Relaxed point defects in Y2O2PCu (P63/mmc)

Each is one defect in a periodic cell, named by the atoms that it adds and removes. Nearby atoms may have rearranged, and its site needn't be the most stable one. Unless it was free, the lattice is the bulk crystal's, which may come from another functional.

Y in place of one O atom (Cu14O27P14Y29, charge +1, atomic moments summing to 1.7 μB), loosely relaxed in r2SCAN:
84
Lattice="7.7171 6.6832 0 -1.9293 10.0247 0 0 0 14.2619" pbc="T T T"
O 3.895 4.488 0.85
O 1.934 7.794 0.843
O 3.811 11.151 0.849
O 5.802 14.432 0.843
O 0.008 4.469 0.872
O 5.776 7.787 0.868
O 0.005 11.13 0.869
Y -0.001 2.219 1.39
Y 5.823 5.542 1.43
Y 1.959 5.572 1.425
Y -0.002 8.88 1.425
Y 3.844 8.926 1.429
Y 5.758 12.233 1.433
Y 1.931 12.28 1.435
Cu 0.001 4.468 3.411
Cu 5.776 7.778 3.432
Cu 0.019 11.126 3.435
P 1.96 3.35 3.483
P -1.92 9.991 3.487
P 5.767 10.024 3.472
Cu 3.878 4.463 3.598
P 0.01 6.666 3.606
P 3.871 6.683 3.616
Cu 1.934 7.792 3.647
P 1.927 10.019 3.61
Cu 3.846 11.139 3.602
P 3.867 13.36 3.567
Cu 5.799 14.46 3.603
Y -0.001 2.236 5.229
Y 1.917 5.53 5.693
Y 5.799 5.581 5.695
Y -0.019 8.928 5.694
Y 3.894 8.917 5.698
Y 1.911 12.246 5.696
Y 5.809 12.23 5.689
O 3.801 4.403 6.227
O 1.924 7.788 6.209
O 3.935 11.117 6.229
O 5.779 14.55 6.222
O -0.024 4.165 6.472
O 6.048 7.945 6.498
O -0.246 11.319 6.488
O 5.663 5.415 7.92
O 1.988 5.647 7.927
O 0.054 8.784 7.933
O 3.721 8.929 7.931
O 2.118 12.206 7.924
O 5.739 12.434 7.912
Y 0.004 2.205 8.156
Y 3.763 4.358 8.524
Y 3.998 11.132 8.53
Y 5.743 14.618 8.526
Y 1.937 7.789 8.55
Y -0.017 5.015 8.664
Y 5.292 7.495 8.658
Y 0.503 10.858 8.661
P -0.01 0.053 10.5
P 1.881 3.307 10.487
P 5.837 10.004 10.468
Cu 1.911 5.533 10.809
Cu 5.801 5.561 10.771
P -0.013 6.726 10.849
Cu -0.02 8.934 10.804
Cu 3.894 8.915 10.791
P 1.97 10.013 10.849
Cu 5.77 12.237 10.773
Cu 1.924 12.271 10.773
P 3.855 13.367 10.795
Cu -0.004 2.228 10.887
P 3.815 6.653 10.851
Y 1.929 7.803 12.848
Y 5.79 14.439 12.847
Y -0.005 4.485 12.858
Y 3.893 4.477 12.851
Y 5.769 7.78 12.854
Y 0.015 11.13 12.851
Y 3.812 11.161 12.857
O -0.007 2.232 13.373
O 1.933 5.522 13.42
O 5.837 5.583 13.421
O -0.033 8.929 13.424
O 3.898 8.93 13.424
O 5.773 12.189 13.424
O 1.884 12.284 13.429

Y in place of one O atom (Cu14O27P14Y29, charge +3, atomic moments summing to 1.6 μB), loosely relaxed in r2SCAN:
84
Lattice="7.7171 6.6832 0 -1.9293 10.0247 0 0 0 14.2619" pbc="T T T"
O 1.938 7.791 0.845
O 5.808 14.429 0.846
O 0.012 4.462 0.874
O 3.899 4.478 0.853
O 5.774 7.784 0.871
O 0 11.133 0.873
O 3.812 11.152 0.85
Y -0.005 2.22 1.378
Y 5.821 5.537 1.424
Y 1.961 5.57 1.425
Y 0.003 8.879 1.421
Y 3.842 8.924 1.421
Y 5.763 12.23 1.428
Y 1.931 12.274 1.428
Cu 0.001 4.467 3.411
Cu 5.768 7.772 3.415
Cu 0.02 11.12 3.433
P 1.96 3.346 3.502
P -1.922 9.985 3.497
P 5.761 10.026 3.477
Cu 3.877 4.457 3.579
P 0.012 6.663 3.625
P 3.869 6.678 3.641
Cu 1.934 7.79 3.639
P 1.924 10.016 3.62
Cu 3.84 11.14 3.587
P 3.867 13.358 3.587
Cu 5.803 14.454 3.578
Y -0.014 2.225 5.166
Y 1.937 5.531 5.69
Y 5.79 5.554 5.677
Y -0.02 8.931 5.71
Y 3.884 8.923 5.698
Y 1.906 12.231 5.705
Y 5.795 12.242 5.684
O 3.807 4.375 6.245
O 1.911 7.791 6.223
O 3.932 11.12 6.244
O 5.781 14.564 6.242
O -0.051 4.123 6.524
O 6.069 8.007 6.537
O -0.311 11.337 6.568
O 5.649 5.451 7.912
O 2.012 5.665 7.935
O 3.73 8.91 7.936
O 2.07 12.152 7.946
O 5.756 12.443 7.921
O 0.063 8.842 7.964
Y -0.03 2.266 8.06
Y 3.78 4.341 8.52
Y 1.925 7.802 8.539
Y 3.984 11.143 8.518
Y 5.723 14.613 8.519
Y -0.006 5.045 8.673
Y 5.283 7.502 8.676
Y 0.442 10.896 8.758
P 5.856 9.997 10.419
P -0.007 0.037 10.488
P 1.9 3.314 10.49
Cu 0.017 2.214 10.786
Cu 1.914 5.534 10.806
Cu 5.806 5.559 10.781
P 3.818 6.649 10.833
P -0.008 6.731 10.84
Cu -0.009 8.935 10.828
Cu 3.914 8.914 10.808
P 1.991 10.007 10.782
Cu 5.781 12.224 10.785
Cu 1.937 12.271 10.804
P 3.869 13.364 10.76
Y 0.005 4.472 12.869
Y 3.895 4.474 12.866
Y 1.937 7.789 12.863
Y 5.775 7.777 12.866
Y 0.006 11.136 12.871
Y 3.828 11.159 12.87
Y 5.797 14.436 12.863
O -0.009 2.226 13.353
O 1.935 5.522 13.412
O 5.842 5.58 13.406
O -0.019 8.935 13.404
O 3.898 8.934 13.398
O 5.782 12.184 13.406
O 1.888 12.273 13.402

Y in place of one O atom (Cu14O27P14Y29, charge +5), loosely relaxed in r2SCAN:
84
Lattice="7.7171 6.6832 0 -1.9293 10.0247 0 0 0 14.2619" pbc="T T T"
O 1.934 7.795 0.847
O 0.012 4.469 0.882
O 3.893 4.481 0.855
O 5.77 7.784 0.881
O 0.005 11.125 0.874
O 3.811 11.151 0.854
O 5.803 14.427 0.854
Y -0.002 2.221 1.365
Y 5.815 5.531 1.426
Y 1.964 5.58 1.421
Y 0.003 8.875 1.418
Y 3.835 8.928 1.42
Y 5.753 12.231 1.425
Y 1.934 12.275 1.423
Cu 0.002 4.483 3.367
Cu 5.754 7.765 3.365
Cu 0.041 11.106 3.396
P 1.979 3.353 3.492
P 5.749 10.033 3.485
P 5.796 16.646 3.488
Cu 3.883 4.461 3.571
P 0.014 6.666 3.647
Cu 1.937 7.787 3.625
P 1.934 10.011 3.645
Cu 3.838 11.143 3.584
P 3.867 13.356 3.614
Cu 5.801 14.442 3.569
P 3.866 6.676 3.652
Y -0.005 2.216 4.927
Y 1.933 5.544 5.705
Y 5.775 5.55 5.686
Y -0.011 8.894 5.698
Y 3.876 8.917 5.705
Y 1.941 12.237 5.7
Y 5.802 12.254 5.7
O 1.928 7.793 6.248
O 3.801 4.386 6.274
O 3.946 11.118 6.278
O 5.763 14.556 6.271
O -0.023 4.084 6.568
O 6.136 8.004 6.584
O -0.343 11.369 6.597
Y -0.003 2.256 7.686
O 5.642 5.521 7.944
O 1.938 5.634 7.967
O 0.061 8.865 7.959
O 3.785 8.875 7.96
O 2.048 12.15 7.955
O 5.813 12.41 7.957
Y 3.796 4.352 8.531
Y 1.928 7.793 8.528
Y 3.981 11.144 8.535
Y 5.721 14.592 8.53
Y -0.011 4.976 8.822
Y 5.349 7.539 8.809
Y 0.443 10.889 8.813
Cu -0.001 2.228 10.471
P 1.901 3.32 10.49
P 7.706 6.72 10.482
P 5.816 10.019 10.476
Cu 5.808 5.565 10.819
P 3.802 6.638 10.798
P -0.02 6.755 10.796
P 1.992 10.007 10.792
Cu 5.767 12.238 10.83
Cu 1.931 12.274 10.824
P 3.857 13.374 10.758
Cu 1.897 5.535 10.865
Cu -0.015 8.95 10.865
Cu 3.902 8.903 10.858
Y -0.002 4.451 12.88
Y 3.901 4.476 12.882
Y 1.928 7.799 12.877
Y 5.794 7.794 12.879
Y -0.007 11.144 12.871
Y 3.813 11.161 12.885
Y 5.786 14.43 12.883
O -0.005 2.227 13.363
O 1.93 5.531 13.39
O 5.844 5.591 13.4
O -0.032 8.929 13.386
O 3.892 8.922 13.386
O 5.782 12.184 13.395
O 1.874 12.283 13.393

Y in place of one O atom (Cu14O27P14Y29, charge -1, atomic moments summing to 1.7 μB), loosely relaxed in r2SCAN:
84
Lattice="7.7171 6.6832 0 -1.9293 10.0247 0 0 0 14.2619" pbc="T T T"
O 3.878 4.484 0.838
O 1.924 7.795 0.83
O -0.022 11.143 0.849
O 3.813 11.155 0.845
O 5.786 14.454 0.831
O -0.007 4.459 0.853
O 5.768 7.797 0.853
Y -0.021 2.218 1.387
Y 1.946 5.563 1.419
Y 5.797 5.551 1.44
Y -0.017 8.891 1.415
Y 3.835 8.927 1.424
Y 1.919 12.28 1.434
Y 5.755 12.256 1.433
Cu -0.017 4.465 3.419
Cu -0.008 11.138 3.447
P 1.946 3.355 3.46
P -0.01 6.669 3.537
P 7.7 6.67 3.473
Cu 5.736 7.792 3.515
P 1.898 10.031 3.544
P 5.749 10.025 3.477
P 3.866 13.377 3.53
P 3.841 6.689 3.596
Cu 1.9 7.789 3.568
Cu 3.834 11.159 3.567
Cu 5.798 14.487 3.642
Cu 3.872 4.458 3.667
Y -0.003 2.234 5.253
Y 1.911 5.484 5.707
Y 5.829 5.608 5.745
Y 0.047 9.004 5.731
Y 3.605 9.022 5.679
Y 1.928 12.16 5.744
Y 5.838 12.256 5.706
O 3.82 4.432 6.217
O 1.827 7.654 6.19
O 4.01 11.172 6.194
O 5.769 14.522 6.225
O 0.017 4.215 6.45
O -0.266 11.429 6.507
O 6.372 7.752 6.619
O 3.85 8.77 7.849
O 5.72 12.401 7.936
O 5.677 5.387 7.963
O 2.011 5.648 7.955
O -0.046 8.77 7.967
O 2.194 12.317 7.968
Y 0.108 2.202 8.221
Y 3.769 4.384 8.535
Y 1.924 7.854 8.475
Y 0.604 10.842 8.54
Y 3.97 11.027 8.459
Y 5.737 14.557 8.533
Y -0.007 5.024 8.66
Y 5.385 7.485 8.681
P -0.003 0.047 10.545
P 1.895 3.309 10.54
P 5.826 10.005 10.497
Cu 5.757 12.235 10.749
Cu 1.933 12.257 10.742
Cu 1.91 5.547 10.801
Cu 5.804 5.554 10.795
P 3.821 6.656 10.843
Cu -0.01 8.938 10.766
Cu 3.895 8.906 10.785
P 1.979 10.005 10.837
P 3.854 13.365 10.837
Cu -0.012 2.235 10.93
P -0.022 6.725 10.86
Y 3.876 4.47 12.845
Y 1.918 7.808 12.842
Y 0.017 11.135 12.831
Y 5.784 14.452 12.842
Y -0.019 4.489 12.854
Y 5.752 7.78 12.852
Y 3.815 11.163 12.856
O -0.021 2.23 13.358
O 1.919 5.529 13.419
O 5.817 5.587 13.431
O -0.035 8.934 13.423
O 3.884 8.931 13.424
O 5.77 12.204 13.433
O 1.886 12.275 13.437

Y in place of one O atom (Cu14O27P14Y29, charge +2, atomic moments summing to 2.5 μB), loosely relaxed in r2SCAN:
84
Lattice="7.7171 6.6832 0 -1.9293 10.0247 0 0 0 14.2619" pbc="T T T"
O 1.931 7.795 0.844
O 5.799 14.436 0.849
O 0.006 4.461 0.872
O 3.89 4.484 0.851
O 5.78 7.791 0.869
O 0 11.132 0.866
O 3.816 11.149 0.852
Y 0.001 2.22 1.381
Y 5.815 5.541 1.43
Y 1.958 5.575 1.426
Y -0.001 8.88 1.427
Y 3.838 8.922 1.431
Y 5.758 12.236 1.434
Y 1.933 12.276 1.435
Cu 0.001 4.464 3.415
Cu 5.778 7.779 3.426
Cu 0.02 11.124 3.436
P 1.957 3.345 3.496
P -1.92 9.993 3.498
P 5.771 10.023 3.49
Cu 3.874 4.461 3.586
P 0.009 6.664 3.612
P 3.872 6.681 3.619
Cu 1.934 7.789 3.64
P 1.929 10.017 3.608
Cu 3.847 11.138 3.592
P 3.865 13.357 3.577
Cu 5.797 14.458 3.586
Y 0.001 2.229 5.217
Y 1.916 5.531 5.691
Y 5.788 5.569 5.687
Y -0.021 8.917 5.689
Y 3.89 8.911 5.692
Y 1.923 12.242 5.69
Y 5.807 12.238 5.687
O 3.794 4.397 6.233
O 1.925 7.795 6.213
O 3.942 11.107 6.236
O 5.769 14.557 6.231
O -0.01 4.164 6.481
O 6.058 7.947 6.497
O -0.242 11.303 6.486
O 5.65 5.441 7.917
O 2.009 5.658 7.932
O 0.038 8.789 7.935
O 3.727 8.914 7.931
O 2.111 12.19 7.923
O 5.748 12.434 7.916
Y 0.009 2.217 8.185
Y 3.778 4.343 8.524
Y 1.925 7.796 8.544
Y 3.999 11.136 8.527
Y 5.722 14.604 8.525
Y -0.007 5.009 8.666
Y 5.319 7.518 8.665
Y 0.485 10.864 8.663
P -0.01 0.06 10.482
P 1.881 3.31 10.483
P 5.838 10.006 10.465
Cu 1.911 5.535 10.806
Cu 5.805 5.566 10.776
P -0.015 6.732 10.839
P 3.815 6.653 10.836
Cu -0.023 8.938 10.802
Cu 3.895 8.916 10.794
P 1.971 10.012 10.838
Cu 5.77 12.236 10.776
Cu 1.925 12.271 10.774
P 3.856 13.371 10.78
Cu -0.004 2.23 10.929
Y -0.003 4.49 12.866
Y 3.893 4.475 12.856
Y 1.927 7.801 12.854
Y 5.758 7.781 12.862
Y 0.022 11.128 12.855
Y 3.817 11.165 12.862
Y 5.787 14.438 12.856
O -0.009 2.229 13.346
O 1.932 5.525 13.417
O 5.834 5.586 13.415
O -0.036 8.93 13.419
O 3.892 8.931 13.418
O 5.778 12.194 13.42
O 1.887 12.28 13.422

Y in place of one O atom (Cu14O27P14Y29, charge +4, atomic moments summing to 0.8 μB), loosely relaxed in r2SCAN:
84
Lattice="7.7171 6.6832 0 -1.9293 10.0247 0 0 0 14.2619" pbc="T T T"
O 3.901 4.48 0.849
O 1.933 7.793 0.844
O 3.806 11.15 0.847
O 5.803 14.43 0.849
O 0.014 4.472 0.874
O 5.773 7.785 0.873
O 0.003 11.123 0.869
Y 0.001 2.221 1.38
Y 5.821 5.54 1.424
Y 1.966 5.575 1.417
Y 0.001 8.879 1.423
Y 3.839 8.924 1.419
Y 5.755 12.229 1.426
Y 1.925 12.273 1.428
Cu 0.002 4.483 3.378
Cu 5.765 7.772 3.402
Cu 0.028 11.117 3.436
P 1.97 3.352 3.485
P -1.921 9.981 3.506
P 5.754 10.033 3.467
Cu 3.881 4.461 3.573
P 0.013 6.669 3.644
P 3.871 6.68 3.648
Cu 1.939 7.791 3.638
P 1.929 10.016 3.637
Cu 3.838 11.141 3.585
P 3.868 13.358 3.601
Cu 5.8 14.454 3.577
Y -0.011 2.252 5.073
Y 1.938 5.536 5.688
Y 5.782 5.555 5.682
Y -0.013 8.904 5.695
Y 3.89 8.918 5.712
Y 1.932 12.236 5.701
Y 5.798 12.245 5.691
O 1.926 7.791 6.235
O 3.807 4.379 6.264
O 3.942 11.113 6.268
O 5.767 14.563 6.259
O -0.041 4.093 6.535
O 1.605 1.392 6.619
O 6.093 8.056 6.593
Y -0.002 2.235 7.864
O 5.632 5.498 7.935
O 1.969 5.654 7.941
O 5.786 12.434 7.937
O 0.067 8.851 7.953
O 3.761 8.878 7.965
O 2.068 12.144 7.953
Y 3.784 4.337 8.526
Y 1.926 7.795 8.534
Y 3.991 11.139 8.531
Y 5.721 14.613 8.524
Y -0.008 5.002 8.713
Y 5.342 7.52 8.777
Y 0.451 10.882 8.792
P 5.834 10.005 10.444
P 1.889 3.307 10.458
P 7.707 6.712 10.482
Cu 0 2.213 10.616
Cu 1.9 5.523 10.83
Cu 5.806 5.555 10.812
P 3.806 6.635 10.794
P -0.014 6.733 10.818
Cu -0.015 8.935 10.847
Cu 3.906 8.902 10.84
P 1.988 10.001 10.796
Cu 5.774 12.228 10.798
Cu 1.926 12.269 10.816
P 3.859 13.362 10.763
Y 0 4.46 12.869
Y 3.901 4.469 12.869
Y 1.926 7.79 12.867
Y 5.793 7.789 12.872
Y -0.01 11.14 12.867
Y 3.816 11.16 12.871
Y 5.792 14.425 12.869
O -0.008 2.231 13.36
O 1.936 5.522 13.392
O 5.844 5.588 13.395
O -0.028 8.931 13.394
O 3.896 8.923 13.386
O 5.78 12.18 13.401
O 1.874 12.276 13.395

Y in place of one O atom (Cu14O27P14Y29, charge -2, atomic moments summing to 0.6 μB), loosely relaxed in r2SCAN:
84
Lattice="7.7171 6.6832 0 -1.9293 10.0247 0 0 0 14.2619" pbc="T T T"
O -0.006 4.458 0.849
O 3.876 4.47 0.828
O 1.914 7.802 0.823
O 5.775 7.803 0.844
O 3.824 11.147 0.847
O 5.785 14.46 0.827
O -0.02 11.144 0.851
Y -0.019 2.22 1.384
Y 1.953 5.565 1.416
Y 5.787 5.552 1.44
Y -0.022 8.89 1.415
Y 3.839 8.915 1.426
Y 1.931 12.272 1.436
Y 5.759 12.261 1.438
P 1.951 3.359 3.447
Cu -0.008 4.472 3.428
Cu -0.001 11.14 3.442
P -0.015 6.677 3.521
P 3.838 6.686 3.542
P 7.7 6.68 3.47
Cu 5.738 7.794 3.528
P 1.906 10.024 3.547
P 5.762 10.023 3.474
P 3.869 13.369 3.512
Cu 1.898 7.788 3.56
Cu 3.845 11.145 3.591
Cu 3.878 4.454 3.658
Cu 5.787 14.498 3.665
Y 0.022 2.251 5.266
Y 1.963 5.525 5.715
Y 3.617 8.948 5.715
Y 0.02 9.022 5.738
Y 1.95 12.143 5.744
Y 5.849 12.26 5.706
Y 5.759 5.628 5.769
O 3.814 4.36 6.195
O 1.762 7.682 6.194
O 4.02 11.164 6.184
O 5.786 14.525 6.215
O -0.009 4.22 6.444
O -0.239 11.408 6.494
O 6.438 7.775 6.64
O 1.956 5.601 7.95
O 3.836 8.896 7.907
O 5.714 12.4 7.932
O 5.726 5.318 7.977
O -0.036 8.8 7.978
O 2.205 12.325 7.971
Y 0.083 2.145 8.275
Y 3.745 4.419 8.502
Y 1.929 7.821 8.455
Y 0.611 10.862 8.542
Y 3.967 11.064 8.466
Y 5.768 14.557 8.527
Y 5.319 7.454 8.577
Y -0.039 5.016 8.659
P 5.828 10.006 10.521
P 1.904 3.312 10.574
P 7.703 6.731 10.559
Cu 1.942 12.262 10.74
Cu 1.903 5.548 10.798
Cu 5.794 5.556 10.759
P 3.816 6.654 10.825
Cu -0.01 8.944 10.767
Cu 3.896 8.901 10.761
P 1.98 10.008 10.829
Cu 5.759 12.237 10.769
P -0.023 6.728 10.86
P 3.858 13.367 10.859
Cu -0.007 2.238 10.962
Y 3.871 4.463 12.838
Y 1.917 7.808 12.837
Y 5.748 7.778 12.84
Y 0.019 11.141 12.833
Y 5.776 14.467 12.839
Y -0.016 4.497 12.855
Y 3.825 11.158 12.858
O -0.02 2.229 13.357
O 1.928 5.535 13.42
O 5.807 5.589 13.436
O -0.032 8.941 13.422
O 3.875 8.924 13.425
O 5.773 12.208 13.438
O 1.896 12.255 13.443

Y in place of one P atom (Cu14O28P13Y29, charge +2, atomic moments summing to 1.6 μB), relaxed in r2SCAN:
84
Lattice="7.7171 6.6832 0 -1.9293 10.0247 0 0 0 14.2619" pbc="T T T"
O 3.848 4.448 0.84
O 0.012 4.461 0.836
O 1.942 7.798 0.837
O 3.848 11.134 0.821
O 5.767 7.81 0.857
O 0.024 11.145 0.858
O 5.789 14.414 0.861
Y 5.786 12.177 1.338
Y 0.006 2.232 1.403
Y 1.934 5.573 1.379
Y 5.756 5.576 1.378
Y 0.021 8.913 1.367
Y 3.847 8.928 1.364
Y 1.947 12.257 1.374
Cu 5.772 14.406 3.128
Cu 5.753 7.825 3.387
Cu 0.044 11.134 3.39
Cu 3.787 4.403 3.501
Cu 0 4.55 3.509
Cu 1.991 7.803 3.497
P 1.861 3.325 3.582
P 3.872 6.632 3.593
P 0.008 6.778 3.623
P 1.961 10.038 3.6
P 5.825 10.058 3.567
Cu 3.894 11.18 3.57
P 3.842 13.432 3.618
Y 5.79 16.55 4.529
Y 1.915 5.57 5.738
Y 3.994 8.911 5.69
Y 1.868 12.158 5.683
Y 5.746 12.408 5.669
Y -0.003 2.524 5.786
Y 5.455 5.424 5.855
Y 0.338 8.778 5.854
O 6.002 7.685 6.187
O -0.202 11 6.193
O 3.872 11.149 6.242
O 5.778 14.766 6.196
O -0.058 4.635 6.324
O 3.67 4.309 6.355
O 2.155 7.733 6.359
O 4.005 8.92 7.936
O 1.861 12.129 7.937
O 5.728 12.396 7.922
O 0.013 2.356 7.984
O 5.65 5.517 8.022
O 1.909 5.57 8.028
O 0.126 8.84 8.019
Y -0.04 11.112 8.549
Y 3.865 11.151 8.524
Y 5.769 14.543 8.547
Y 3.761 4.377 8.643
Y -0.042 4.561 8.616
Y 2.045 7.768 8.648
Y 5.843 7.798 8.552
P 7.71 6.69 10.612
Cu -0.009 2.233 10.672
P 1.918 3.337 10.712
Cu 1.924 5.571 10.734
Cu 5.784 5.567 10.669
P -0.015 6.695 10.712
P 3.862 6.691 10.715
Cu -0.001 8.916 10.667
Cu 3.876 8.919 10.698
P 1.934 10.02 10.695
P 5.786 10.044 10.673
Cu 1.918 12.235 10.698
Cu 5.77 12.269 10.7
P 3.839 13.366 10.686
Y 0.007 4.443 12.802
Y 3.863 4.46 12.807
Y 1.923 7.804 12.802
Y 5.783 7.802 12.814
Y 0.002 11.146 12.813
Y 3.846 11.137 12.784
Y 5.786 14.464 12.812
O -0.002 2.203 13.396
O 1.932 5.571 13.396
O 5.811 5.575 13.39
O -0.026 8.917 13.389
O 3.862 8.91 13.389
O 5.785 12.225 13.373
O 1.928 12.253 13.392

Y in place of one P atom (Cu14O28P13Y29, charge +4), loosely relaxed in r2SCAN:
84
Lattice="7.7171 6.6832 0 -1.9293 10.0247 0 0 0 14.2619" pbc="T T T"
O 3.657 4.259 0.761
O -0.058 4.726 0.756
O 2.19 7.727 0.76
O 3.86 11.132 0.888
O 6.087 7.643 0.954
O -0.301 10.946 0.972
O 5.778 14.842 0.972
Y 0.002 2.682 1.281
Y 5.403 5.323 1.285
Y 0.382 8.704 1.284
Y 1.932 5.577 1.357
Y 4.024 8.894 1.411
Y 1.845 12.113 1.429
Y 5.726 12.393 1.432
Y 7.679 6.698 2.283
P 1.836 3.302 3.502
P 3.913 6.576 3.487
P 0.021 6.774 3.508
P 1.912 10.019 3.525
P 5.85 10.03 3.495
Cu 3.888 11.137 3.548
P 3.864 13.398 3.508
Cu 2.04 7.782 3.643
Cu 3.788 4.351 3.653
Cu -0.004 4.556 3.659
Cu 5.741 7.822 3.833
Cu -0.021 11.113 3.789
Cu 5.782 14.511 3.806
Y 0.01 2.255 5.76
Y 5.762 5.548 5.759
Y 1.935 5.571 5.771
Y 0.022 8.894 5.77
Y 3.834 8.944 5.795
Y 1.955 12.242 5.772
Y 5.785 12.232 5.77
O 5.774 7.806 6.197
O 0.013 11.141 6.228
O 5.788 14.466 6.224
O 3.849 4.437 6.263
O 0.002 4.471 6.263
O 1.949 7.797 6.275
O 3.866 11.142 6.285
O -0.006 2.21 7.985
O 1.931 5.567 7.987
O 5.801 5.577 7.984
O -0.012 8.917 7.991
O 3.874 8.91 7.991
O 1.926 12.242 7.987
O 5.787 12.263 7.986
Y -0.005 4.459 8.592
Y 3.857 4.454 8.593
Y 1.928 7.801 8.602
Y 5.786 7.798 8.578
Y 0 11.145 8.579
Y 3.86 11.147 8.609
Y 5.788 14.482 8.58
Cu 1.927 5.573 10.639
Cu -0.013 2.235 10.703
P 1.916 3.336 10.662
Cu 5.784 5.564 10.706
P -0.014 6.702 10.668
P 3.868 6.691 10.664
Cu 0.001 8.921 10.7
Cu 3.882 8.92 10.674
P 1.937 10.018 10.693
P 5.785 10.053 10.696
Cu 1.915 12.23 10.672
Cu 5.768 12.28 10.673
P 3.834 13.366 10.69
P 7.709 6.691 10.764
Y 3.759 4.361 12.71
Y -0.038 4.594 12.71
Y 2.057 7.769 12.709
Y 5.858 7.783 12.801
Y -0.05 11.09 12.802
Y 3.856 11.144 12.841
Y 5.768 14.552 12.809
O 1.932 5.572 13.349
O 0.018 2.394 13.389
O 5.639 5.49 13.392
O 0.133 8.818 13.39
O 4.046 8.907 13.457
O 1.83 12.084 13.466
O 5.691 12.423 13.47

Y in place of one P atom (Cu14O28P13Y29, charge -2), loosely relaxed in r2SCAN:
84
Lattice="7.7171 6.6832 0 -1.9293 10.0247 0 0 0 14.2619" pbc="T T T"
O 3.768 4.377 0.824
O -0.052 4.672 0.755
O 2.153 7.588 0.754
O 6.017 7.679 0.915
O -0.335 11.005 0.884
O 3.919 11.263 0.877
O 5.729 14.654 0.91
Y 0.361 8.738 1.196
Y -0.093 2.549 1.258
Y 1.943 5.506 1.415
Y 5.573 5.456 1.442
Y 3.806 9 1.398
Y 1.796 12.033 1.423
Y 5.755 12.388 1.429
Y -1.685 10.114 2.671
P 1.831 3.226 3.471
P -0.015 6.665 3.533
P 1.871 9.982 3.517
P 5.752 10.035 3.523
Cu 3.809 11.127 3.545
Cu 3.756 4.372 3.57
Cu -0.014 4.46 3.627
P 3.815 6.635 3.568
Cu 1.917 7.769 3.616
Cu 5.743 7.797 3.573
P 3.807 13.346 3.596
Cu 5.763 14.441 3.67
Cu 0.068 11.135 4.136
Y 5.837 5.607 5.577
Y -0.062 2.197 5.675
Y 1.937 5.57 5.695
Y -0.037 8.871 5.711
Y 3.833 8.907 5.717
Y 5.791 12.222 5.695
Y 2.042 12.313 5.782
O 0.013 4.48 6.272
O 3.856 4.48 6.277
O 1.942 7.786 6.29
O 5.732 7.843 6.301
O 3.883 11.112 6.304
O 5.799 14.437 6.296
O 0.161 11.24 6.361
O 0.001 2.189 7.965
O 1.942 5.58 7.962
O 5.825 5.595 7.958
O -0.017 8.944 7.996
O 3.829 8.916 7.995
O 5.789 12.241 7.966
O 2.03 12.301 8.034
Y 0.011 4.448 8.543
Y 3.888 4.505 8.547
Y 5.787 7.81 8.549
Y 5.788 14.482 8.546
Y 1.908 7.803 8.557
Y 3.898 11.14 8.587
Y 0.028 11.185 8.561
P 1.933 3.355 10.609
P -0.01 6.685 10.593
P 5.798 10.047 10.641
Cu 1.937 5.588 10.67
Cu 5.793 5.587 10.688
P 3.868 6.708 10.659
Cu 0.002 8.903 10.723
Cu 3.883 8.933 10.679
P 1.933 10.031 10.731
Cu 1.928 12.255 10.678
Cu 5.765 12.271 10.703
P 3.844 13.385 10.691
P 0.01 0.011 10.761
Cu 0.014 2.239 10.759
Y -0.034 4.583 12.744
Y 3.795 4.437 12.803
Y 2.059 7.851 12.776
Y 5.871 7.763 12.871
Y 0.057 11.034 12.885
Y 3.741 11.116 12.906
Y 5.703 14.503 12.856
O -0.012 2.386 13.325
O 1.919 5.536 13.322
O 0.003 8.65 13.313
O 5.676 5.537 13.411
O 4.091 8.895 13.427
O 1.819 12.312 13.413
O 5.732 12.345 13.398

Y in place of one P atom (Cu14O28P13Y29, charge -4), loosely relaxed in r2SCAN:
84
Lattice="7.7171 6.6832 0 -1.9293 10.0247 0 0 0 14.2619" pbc="T T T"
O 3.631 4.375 0.742
O -0.067 4.563 0.809
O 2.199 7.612 0.762
O 3.997 11.29 0.848
O 5.543 14.65 0.845
O 5.988 7.676 0.876
O -0.196 11.117 0.885
Y 5.38 5.517 1.269
Y 0.559 8.992 1.282
Y -0.028 2.416 1.428
Y 1.869 5.543 1.413
Y 3.86 9.052 1.419
Y 1.922 12.124 1.381
Y 5.783 12.467 1.44
Y 5.831 16.211 2.631
P -0.018 6.823 3.45
P 1.887 3.304 3.543
P 3.824 6.683 3.542
Cu 5.804 7.767 3.538
P 2.046 10.096 3.547
Cu 3.944 11.273 3.549
P 3.855 13.523 3.474
Cu 3.783 4.437 3.607
Cu 0.011 4.546 3.603
P 5.815 10.05 3.568
Cu 0.044 11.075 3.564
Cu 1.942 7.845 3.666
Cu 5.783 14.305 4.253
Y 0.008 2.01 5.626
Y 1.954 5.567 5.694
Y 5.851 5.675 5.738
Y 3.821 8.93 5.714
Y 1.965 12.278 5.714
Y -0.067 8.997 5.767
Y 5.82 12.048 5.832
O 3.823 4.43 6.265
O 0.066 4.483 6.255
O 1.959 7.764 6.253
O 5.657 7.883 6.284
O 3.833 11.126 6.297
O 0.132 11.218 6.274
O 5.817 14.197 6.357
O -0.007 2.337 7.948
O 5.667 5.499 8.008
O 1.945 5.565 7.964
O 0.14 8.857 8.024
O 3.827 8.934 8.002
O 5.776 12.057 8.044
O 1.96 12.247 7.995
Y 3.831 4.425 8.542
Y 1.967 7.773 8.545
Y 5.898 7.755 8.505
Y -0.124 11.099 8.502
Y 5.792 14.621 8.52
Y 0.024 4.457 8.551
Y 3.83 11.118 8.59
P -0.027 6.701 10.635
Cu 5.761 12.274 10.635
P 0.004 0.008 10.718
Cu 0.001 2.232 10.743
P 1.91 3.345 10.653
Cu 1.906 5.59 10.686
Cu 5.772 5.578 10.697
P 3.849 6.704 10.669
Cu 0.009 8.915 10.717
Cu 3.883 8.919 10.656
P 5.79 10.04 10.739
Cu 1.902 12.238 10.654
P 3.831 13.371 10.689
P 1.936 10.025 10.762
Y 3.731 4.445 12.727
Y -0.066 4.535 12.793
Y 5.872 7.818 12.847
Y 2.029 7.874 12.805
Y 0.061 11.076 12.883
Y 3.786 11.126 12.875
Y 5.713 14.523 12.854
O 1.846 5.573 13.329
O 5.601 5.568 13.312
O 0.028 2.328 13.395
O -0.016 8.739 13.402
O 4.083 8.914 13.44
O 1.888 12.331 13.376
O 5.79 12.377 13.416
